Relaxed structures: P2/c YTaO4(001) on P63/mmc WS2(0001)

3 cells of YTaO4(001) on 10 of WS2(0001), with [010] along [1-100]; the film is strained by +3.3% and +1.0% in the plane and −1.5% along its normal. The learned potential PET-MAD placed the film on the substrate, for up to three pairs of terminations. DFT then relaxed up to 6 Å on each side of the interface, with the rest of the substrate held and the rest of the film rigid, and the same atoms of each slab alone.

The interface (84 O, 80 S, 21 Ta, 40 W and 21 Y atoms), relaxed in r2SCAN+rVV10:
246
Lattice="0 5.4861 0 -15.837 0 0 0 0 56" pbc="T T F"
S -14.252 0.913 7.05
S -11.085 0.913 7.05
S -7.917 0.913 7.05
S -4.75 0.913 7.05
S -1.582 0.913 7.05
S -12.668 3.656 7.05
S -9.501 3.656 7.05
S -6.334 3.656 7.05
S -3.166 3.656 7.05
S 0.001 3.656 7.05
W -12.67 1.827 8.612
W -9.503 1.827 8.612
W -6.335 1.827 8.612
W -3.168 1.827 8.612
W -0.001 1.827 8.612
W -14.254 4.57 8.612
W -11.086 4.57 8.612
W -7.919 4.57 8.612
W -4.752 4.57 8.612
W -1.584 4.57 8.612
S -14.253 0.914 10.174
S -11.086 0.914 10.174
S -7.918 0.914 10.174
S -4.751 0.914 10.174
S -1.584 0.914 10.174
S -12.669 3.657 10.174
S -9.502 3.657 10.174
S -6.335 3.657 10.174
S -3.167 3.657 10.174
S 0 3.657 10.174
S -12.67 1.829 13.227
S -9.502 1.829 13.227
S -6.335 1.829 13.227
S -3.167 1.829 13.227
S 0 1.829 13.227
S -14.253 4.572 13.227
S -11.086 4.572 13.227
S -7.918 4.572 13.227
S -4.751 4.572 13.227
S -1.584 4.572 13.227
W -14.253 0.914 14.788
W -11.086 0.914 14.788
W -7.918 0.914 14.788
W -4.751 0.914 14.788
W -1.584 0.914 14.788
W -12.67 3.657 14.788
W -9.502 3.657 14.788
W -6.335 3.657 14.788
W -3.167 3.657 14.788
W 0 3.657 14.788
S -12.67 1.829 16.35
S -9.502 1.829 16.35
S -6.335 1.829 16.35
S -3.167 1.829 16.35
S 0 1.829 16.35
S -14.253 4.572 16.35
S -11.086 4.572 16.35
S -7.918 4.572 16.35
S -4.751 4.572 16.35
S -1.584 4.572 16.35
S -14.253 0.914 19.436
S -11.086 0.914 19.436
S -7.918 0.914 19.436
S -4.751 0.914 19.436
S -1.584 0.914 19.436
S -12.67 3.657 19.436
S -9.502 3.657 19.436
S -6.335 3.657 19.436
S -3.167 3.657 19.436
S 0 3.657 19.436
W -12.67 1.829 20.998
W -9.502 1.829 20.998
W -6.335 1.829 20.998
W -3.167 1.829 20.998
W 0 1.829 20.998
W -14.253 4.572 20.998
W -11.086 4.572 20.998
W -7.918 4.572 20.998
W -4.751 4.572 20.998
W -1.584 4.572 20.998
S -14.253 0.914 22.56
S -11.086 0.914 22.56
S -7.918 0.914 22.56
S -4.751 0.914 22.56
S -1.584 0.914 22.56
S -12.67 3.657 22.56
S -9.502 3.657 22.56
S -6.335 3.657 22.56
S -3.167 3.657 22.56
S 0 3.657 22.56
S -12.67 1.815 25.619
S -9.506 1.812 25.624
S -6.337 1.818 25.617
S -3.165 1.812 25.619
S -0.003 1.822 25.621
S -11.084 4.546 25.629
S -1.585 4.549 25.632
S -14.257 4.559 25.626
S -7.926 4.554 25.632
S -4.749 4.556 25.619
W -14.255 0.908 27.181
W -11.092 0.891 27.184
W -7.918 0.901 27.184
W -4.752 0.9 27.179
W -1.583 0.896 27.183
W -12.673 3.64 27.187
W -9.505 3.633 27.201
W -6.331 3.646 27.183
W -3.174 3.635 27.19
W 0 3.644 27.196
S -9.51 1.79 28.736
S -6.333 1.824 28.74
S -3.161 1.796 28.74
S -0.005 1.815 28.737
S -14.249 4.577 28.748
S -4.752 4.566 28.744
S -12.67 1.811 28.751
S -11.094 4.547 28.758
S -7.911 4.562 28.76
S -1.596 4.55 28.766
O -14.433 2.966 31.262
O -4.011 3.017 31.273
O -9.159 3.078 31.315
O -5.916 0.61 31.528
O -0.606 0.629 31.536
O -11.163 0.696 31.529
Ta -15.299 1.819 32.371
Ta -4.787 1.806 32.374
Ta -10.011 1.86 32.378
Y -12.67 4.513 32.372
Y -7.422 4.499 32.358
Y -2.124 4.516 32.365
O -8.656 0.685 33.041
O -3.374 0.681 33.026
O -13.933 0.662 33.051
O -0.831 2.802 33.433
O -11.388 2.808 33.454
O -6.131 2.783 33.46
O -14.169 3.294 33.826
O -3.615 3.297 33.828
O -8.894 3.296 33.855
O -11.469 5.356 34.134
O -6.183 5.353 34.137
O -0.913 5.353 34.137
Y -12.925 1.599 34.926
Y -7.644 1.598 34.93
Y -2.371 1.6 34.919
Ta -15.547 4.109 34.933
Ta -10.271 4.116 34.947
Ta -4.987 4.11 34.935
O -14.372 5.343 35.708
O -3.81 5.346 35.707
O -9.096 5.353 35.714
O -11.656 3.376 36.173
O -6.372 3.376 36.173
O -1.093 3.374 36.165
O -14.536 2.706 36.299
O -9.258 2.713 36.31
O -3.976 2.706 36.302
O -11.831 0.766 36.75
O -6.552 0.766 36.75
O -1.273 0.766 36.75
Ta -10.622 1.974 37.533
Ta -5.343 1.974 37.533
Ta -0.064 1.974 37.533
Y -13.264 4.5 37.532
Y -7.985 4.5 37.532
Y -2.706 4.5 37.532
O -14.692 0.765 38.316
O -9.413 0.765 38.316
O -4.135 0.765 38.316
O -11.963 2.678 38.826
O -6.684 2.678 38.826
O -1.405 2.678 38.826
O -14.869 3.401 38.834
O -9.59 3.401 38.834
O -4.311 3.401 38.834
O -12.141 5.315 39.339
O -6.862 5.315 39.339
O -1.583 5.315 39.339
Y -13.574 1.58 40.125
Y -8.295 1.58 40.125
Y -3.016 1.58 40.125
Ta -10.936 4.106 40.122
Ta -5.657 4.106 40.122
Ta -0.378 4.106 40.122
O -15.004 5.314 40.905
O -9.725 5.314 40.905
O -4.446 5.314 40.905
O -15.181 2.68 41.425
O -9.902 2.68 41.425
O -4.623 2.68 41.425
O -12.276 3.401 41.415
O -6.997 3.401 41.415
O -1.718 3.401 41.415
O -12.452 0.766 41.931
O -7.173 0.766 41.931
O -1.894 0.766 41.931
Ta -11.243 1.974 42.714
Ta -5.965 1.974 42.714
Ta -0.685 1.974 42.714
Y -13.886 4.5 42.713
Y -8.607 4.5 42.713
Y -3.328 4.5 42.713
O -15.314 0.765 43.496
O -10.035 0.765 43.496
O -4.756 0.765 43.496
O -12.604 2.709 43.937
O -7.325 2.709 43.937
O -2.046 2.709 43.937
O -15.491 3.37 44.081
O -10.212 3.37 44.081
O -4.933 3.37 44.081
O -12.766 5.353 44.528
O -7.487 5.353 44.528
O -2.208 5.353 44.528
Y -14.209 1.599 45.329
Y -8.93 1.599 45.329
Y -3.651 1.599 45.329
Ta -11.592 4.127 45.311
Ta -6.313 4.127 45.311
Ta -1.034 4.127 45.311
O -15.648 5.348 46.097
O -10.369 5.348 46.097
O -5.09 5.348 46.097
O -12.971 3.315 46.406
O -7.692 3.315 46.406
O -2.413 3.315 46.406
O -15.752 2.8 46.831
O -10.473 2.8 46.831
O -5.194 2.8 46.831
O -13.178 0.681 47.2
O -7.899 0.681 47.2
O -2.62 0.681 47.2
Y -14.424 4.491 47.85
Y -9.145 4.491 47.85
Y -3.866 4.491 47.85
Ta -11.823 1.824 47.919
Ta -6.544 1.824 47.919
Ta -1.265 1.824 47.919
O -10.684 0.633 48.749
O -5.405 0.633 48.749
O -0.126 0.633 48.749
O -12.714 3.01 48.99
O -7.435 3.01 48.99
O -2.156 3.01 48.99

The strained slab of P2/c YTaO4(001) alone (84 O, 21 Ta and 21 Y atoms), relaxed in r2SCAN+rVV10:
126
Lattice="0 5.4861 0 -15.837 0 0 0 0 32" pbc="T T F"
O -14.432 2.991 7.132
O -9.153 2.993 7.132
O -3.869 2.994 7.133
O -11.162 0.632 7.397
O -5.881 0.634 7.397
O -0.604 0.631 7.396
Ta -15.292 1.82 8.224
Ta -10.013 1.821 8.223
Ta -4.731 1.823 8.223
Y -12.68 4.494 8.269
Y -7.401 4.494 8.269
Y -2.122 4.493 8.268
O -13.931 0.669 8.925
O -8.651 0.669 8.925
O -3.372 0.669 8.925
O -11.37 2.79 9.317
O -6.09 2.791 9.316
O -0.812 2.79 9.316
O -14.152 3.296 9.71
O -8.872 3.296 9.71
O -3.594 3.295 9.711
O -11.465 5.34 10.025
O -6.186 5.34 10.025
O -0.907 5.34 10.025
Y -12.912 1.592 10.801
Y -7.633 1.592 10.801
Y -2.354 1.592 10.801
Ta -15.532 4.104 10.815
Ta -10.253 4.104 10.815
Ta -4.975 4.104 10.816
O -14.359 5.339 11.591
O -9.08 5.339 11.59
O -3.801 5.339 11.59
O -11.636 3.364 12.049
O -6.357 3.364 12.048
O -1.078 3.364 12.049
O -14.519 2.7 12.18
O -9.24 2.7 12.18
O -3.961 2.7 12.181
O -11.813 0.757 12.627
O -6.533 0.757 12.627
O -1.254 0.757 12.627
Ta -10.604 1.965 13.411
Ta -5.325 1.965 13.411
Ta -0.046 1.965 13.411
Y -13.246 4.491 13.41
Y -7.967 4.491 13.41
Y -2.688 4.491 13.41
O -14.674 0.756 14.194
O -9.395 0.756 14.194
O -4.116 0.756 14.194
O -11.944 2.669 14.704
O -6.665 2.669 14.704
O -1.386 2.669 14.704
O -14.851 3.392 14.712
O -9.572 3.392 14.712
O -4.293 3.392 14.712
O -12.123 5.306 15.216
O -6.844 5.306 15.216
O -1.565 5.306 15.216
Y -13.556 1.571 16.003
Y -8.277 1.571 16.003
Y -2.998 1.571 16.003
Ta -10.918 4.097 16
Ta -5.639 4.097 16
Ta -0.36 4.097 16
O -14.986 5.304 16.783
O -9.707 5.304 16.783
O -4.428 5.304 16.783
O -15.163 2.671 17.302
O -9.884 2.671 17.302
O -4.605 2.671 17.302
O -12.257 3.391 17.292
O -6.978 3.391 17.292
O -1.699 3.391 17.292
O -12.434 0.757 17.808
O -7.155 0.757 17.808
O -1.876 0.757 17.808
Ta -11.225 1.965 18.592
Ta -5.946 1.965 18.592
Ta -0.667 1.965 18.592
Y -13.867 4.491 18.591
Y -8.588 4.491 18.591
Y -3.309 4.491 18.591
O -15.296 0.756 19.374
O -10.017 0.756 19.374
O -4.738 0.756 19.374
O -12.586 2.7 19.815
O -7.307 2.7 19.815
O -2.028 2.7 19.815
O -15.472 3.361 19.959
O -10.193 3.361 19.959
O -4.914 3.361 19.959
O -12.748 5.344 20.406
O -7.469 5.344 20.406
O -2.19 5.344 20.406
Y -14.191 1.59 21.207
Y -8.912 1.59 21.207
Y -3.633 1.59 21.207
Ta -11.573 4.118 21.189
Ta -6.294 4.118 21.189
Ta -1.016 4.118 21.189
O -15.629 5.339 21.975
O -10.35 5.339 21.975
O -5.071 5.339 21.975
O -12.952 3.306 22.284
O -7.673 3.306 22.284
O -2.394 3.306 22.284
O -15.734 2.791 22.708
O -10.455 2.791 22.708
O -5.176 2.791 22.708
O -13.16 0.672 23.078
O -7.881 0.672 23.078
O -2.602 0.672 23.078
Y -14.405 4.482 23.728
Y -9.127 4.482 23.728
Y -3.847 4.482 23.728
Ta -11.805 1.815 23.797
Ta -6.526 1.815 23.797
Ta -1.246 1.815 23.797
O -10.666 0.624 24.627
O -5.387 0.624 24.627
O -0.108 0.624 24.627
O -12.696 3.001 24.868
O -7.417 3.001 24.868
O -2.138 3.001 24.868
